Relaxed crystal structures

Pb2HgCrO6 (P-1), relaxed in r2SCAN+rVV10:
{"group": "P-1", "cell": {"a": 6.474, "b": 7.152, "c": 7.609, "alpha": 91.83, "beta": 92.36, "gamma": 111.58}, "sites": [["Pb", "2i", 0.1787, 0.2487, 0.3932], ["Pb", "2i", 0.221, 0.2453, 0.8657], ["Hg", "2i", 0.3135, 0.7999, 0.3669], ["Cr", "2i", 0.2995, 0.735, 0.8519], ["O", "2i", 0.0537, 0.8906, 0.3678], ["O", "2i", 0.1622, 0.8898, 0.8701], ["O", "2i", 0.1584, 0.5501, 0.7097], ["O", "2i", 0.3259, 0.6379, 0.0395], ["O", "2i", 0.4181, 0.2735, 0.6251], ["O", "2i", 0.45, 0.1482, 0.2163]]}

PbHfO3 (Pbam), relaxed in r2SCAN+rVV10:
{"group": "Pbam", "cell": {"a": 5.837, "b": 11.704, "c": 8.156}, "sites": [["Pb", "4g", 0.7056, 0.1235, 0], ["Pb", "4h", 0.7113, 0.129, 0.5], ["Hf", "8i", 0.2427, 0.1243, 0.2497], ["O", "4g", 0.2718, 0.1551, 0], ["O", "4h", 0.2964, 0.0961, 0.5], ["O", "8i", 0.0284, 0.2607, 0.2797], ["O", "4f", 0, 0.5, 0.2054], ["O", "4e", 0, 0, 0.2298]]}

KPb4(AsO4)3 (P63), relaxed in r2SCAN+rVV10:
{"group": "P6_3", "cell": {"a": 10.032, "c": 7.372}, "sites": [["K", "2b", "1/3", "2/3", -0.0153], ["Pb", "2b", "1/3", "2/3", 0.4838], ["Pb", "6c", 0.2496, -0.0043, 0.25], ["As", "6c", 0.393, 0.3767, 0.2507], ["O", "6c", 0.2999, 0.4776, 0.2571], ["O", "6c", 0.5873, 0.4953, 0.2454], ["O", "6c", 0.3472, 0.2619, 0.0654], ["O", "6c", 0.3448, 0.2547, 0.4285]]}

PbSiO3 (C2/c), relaxed in r2SCAN+rVV10:
{"group": "C2/c", "cell": {"a": 12.287, "b": 7.082, "c": 11.21, "beta": 111.51}, "sites": [["Pb", "4c", 0.25, 0.25, 0], ["Pb", "8f", 0.0895, 0.2359, 0.4998], ["Si", "4e", 0, 0.8334, 0.25], ["Si", "8f", 0.1254, 0.4562, 0.249], ["O", "4e", 0, 0.3676, 0.25], ["O", "8f", 0.0451, 0.0588, 0.885], ["O", "8f", 0.1073, 0.3102, 0.7508], ["O", "8f", 0.137, 0.4021, 0.1167], ["O", "8f", 0.2225, 0.4038, 0.3867]]}

PbSiO3 (P2/c), relaxed in r2SCAN+rVV10:
{"group": "P2/c", "cell": {"a": 11.153, "b": 7, "c": 12.902, "beta": 119.65}, "sites": [["Pb", "4g", 0.1269, 0.432, 0.1717], ["Pb", "4g", 0.1971, 0.1988, 0.9026], ["Pb", "4g", 0.4411, 0.1142, 0.3497], ["Si", "4g", 0.138, 0.0945, 0.6104], ["Si", "4g", 0.2505, 0.3181, 0.4636], ["Si", "4g", 0.4626, 0.3762, 0.8457], ["O", "2a", 0, 0, 0], ["O", "2f", 0.5, 0.7264, 0.25], ["O", "4g", 0.0971, 0.2154, 0.6964], ["O", "4g", 0.1391, 0.4493, 0.3549], ["O", "4g", 0.1858, 0.2638, 0.5495], ["O", "4g", 0.246, 0.0757, 0.1717], ["O", "4g", 0.2875, 0.1263, 0.4168], ["O", "4g", 0.3622, 0.4431, 0.2879], ["O", "4g", 0.3878, 0.4495, 0.5437], ["O", "4g", 0.3989, 0.2117, 0.8919]]}

RbPb4(AsO4)3 (P63), relaxed in r2SCAN+rVV10:
{"group": "P6_3", "cell": {"a": 10.097, "c": 7.436}, "sites": [["Rb", "2b", "1/3", "2/3", -0.0187], ["Pb", "2b", "1/3", "2/3", 0.4843], ["Pb", "6c", 0.2509, -0.004, 0.25], ["As", "6c", 0.3886, 0.3755, 0.2507], ["O", "6c", 0.294, 0.4737, 0.2668], ["O", "6c", 0.5807, 0.4969, 0.2363], ["O", "6c", 0.3392, 0.2621, 0.0664], ["O", "6c", 0.3453, 0.2538, 0.4256]]}

Pb2MgWO6 (Pnma), relaxed in r2SCAN+rVV10:
{"group": "Pnma", "cell": {"a": 11.416, "b": 7.898, "c": 5.694}, "sites": [["Pb", "8d", 0.1454, 0.0059, 0.7127], ["W", "4c", 0.1143, 0.25, 0.2432], ["Mg", "4c", 0.3778, 0.25, 0.747], ["O", "8d", 0.1337, 0.0096, 0.2709], ["O", "4c", 0.2358, 0.25, 0.5247], ["O", "4c", 0.2508, 0.25, 0.0371], ["O", "4c", 0.0018, 0.25, 0.4846], ["O", "4c", 0.0095, 0.25, 0.0033]]}

Pb2LuTaO6 (Pnma), relaxed in r2SCAN+rVV10:
{"group": "Pnma", "cell": {"a": 11.863, "b": 8.203, "c": 5.917}, "sites": [["Pb", "8d", 0.1476, 0.0078, 0.6975], ["Ta", "4c", 0.1213, 0.25, 0.2429], ["Lu", "4c", 0.3846, 0.25, 0.7447], ["O", "8d", 0.1442, 0.0113, 0.2826], ["O", "4c", 0.2334, 0.25, 0.5369], ["O", "4c", 0.2603, 0.25, 0.0505], ["O", "4c", 0.0067, 0.25, 0.4799], ["O", "4c", 0.0186, 0.25, 0.001]]}

Pb2LuTaO6 (P21/c), relaxed in r2SCAN+rVV10:
{"group": "P2_1/c", "cell": {"a": 8.169, "b": 5.834, "c": 11.821, "beta": 90.22}, "sites": [["Pb", "4e", 0.0086, 0.7014, 0.1227], ["Pb", "4e", 0.4965, 0.712, 0.1276], ["Ta", "4e", 0.2491, 0.2435, 0.1243], ["Lu", "4e", 0.2506, 0.7417, 0.3751], ["O", "4e", 0.013, 0.2731, 0.1567], ["O", "4e", 0.487, 0.3027, 0.0938], ["O", "4e", 0.2773, 0.5305, 0.2268], ["O", "4e", 0.286, 0.0434, 0.2534], ["O", "4e", 0.2003, 0.4855, 0.0011], ["O", "4e", 0.2312, 0.0044, 0.0132]]}

Pb2LuTaO6 (R3), relaxed in r2SCAN+rVV10:
{"group": "R3", "cell": {"a": 5.846, "c": 14.308}, "sites": [["Pb", "3a", 0, 0, 0.285], ["Pb", "3a", 0, 0, 0.791], ["Ta", "3a", 0, 0, 0.0189], ["Lu", "3a", 0, 0, 0.5208], ["O", "9b", 0.1156, 0.3276, 0.087], ["O", "9b", -0.3661, -0.1226, 0.5927]]}
